Relaxed surfaces of PbMgF6 (R-3)

Miller indices refer to the conventional cell with roughly a = 5.2 Å, c = 14.1 Å. A slab's termination, or an adsorbate's site, needn't be the most stable one. Unless it was free, the lattice is the bulk crystal's, which may come from another functional.

A (01-12) slab (12 F, 2 Mg and 2 Pb atoms), relaxed in r2SCAN with the first 6 atoms held:
16
Lattice="5.1797 0 0 0 5.5904 0 0 0 21.9028" pbc="T T F"
F 1.678 1.109 9.559
F 0.984 3.839 9.568
F 3.283 2.994 10.903
F 4.486 0.197 11
F 0.912 2.082 12.343
F 1.605 4.942 12.335
F 1.647 2.537 7.316
F 4.186 1.646 8.443
F 3.635 4.444 8.41
Mg 2.583 2.774 8.863
Pb 0.019 0.005 9.102
Pb 2.571 3.186 12.801
Mg 0.007 0.416 13.04
F 3.583 1.545 13.46
F 4.134 4.337 13.493
F 0.943 0.654 14.586

A (01-12) slab with CO added as an adsorbate (1 C, 12 F, 2 Mg, 1 O and 2 Pb atoms), relaxed in r2SCAN with the first 9 atoms held:
18
Lattice="5.1797 0 0 0 5.5904 0 0 0 21.9028" pbc="T T F"
F 1.647 2.537 6.066
F 4.186 1.646 7.193
F 3.635 4.444 7.16
Mg 2.583 2.774 7.613
Pb 0.019 0.005 7.852
F 1.678 1.109 8.309
F 0.984 3.839 8.318
F 4.486 0.197 9.75
F 3.283 2.994 9.653
F 0.957 2.042 11.09
F 1.646 4.974 11.066
Mg 0.032 0.39 11.565
Pb 2.63 3.198 11.598
F 3.662 1.448 12.149
F 4.326 4.322 12.103
F 1.907 3.371 13.464
C 0.843 0.518 13.825
O 1.161 0.55 14.898

A (01-12) slab (12 F, 2 Mg and 2 Pb atoms), relaxed in r2SCAN with the first 9 atoms held:
16
Lattice="5.1797 0 0 0 5.5904 0 0 0 21.9028" pbc="T T F"
F 1.647 2.537 6.066
F 4.186 1.646 7.193
F 3.635 4.444 7.16
Mg 2.583 2.774 7.613
Pb 0.019 0.005 7.852
F 1.678 1.109 8.309
F 0.984 3.839 8.318
F 4.486 0.197 9.75
F 3.283 2.994 9.653
F 1.713 4.969 11.113
F 1.054 1.994 11.152
Mg 0.08 0.366 11.507
Pb 2.717 3.185 11.644
F 4.43 4.317 12.093
F 3.788 1.446 12.158
F 2.006 3.376 13.489
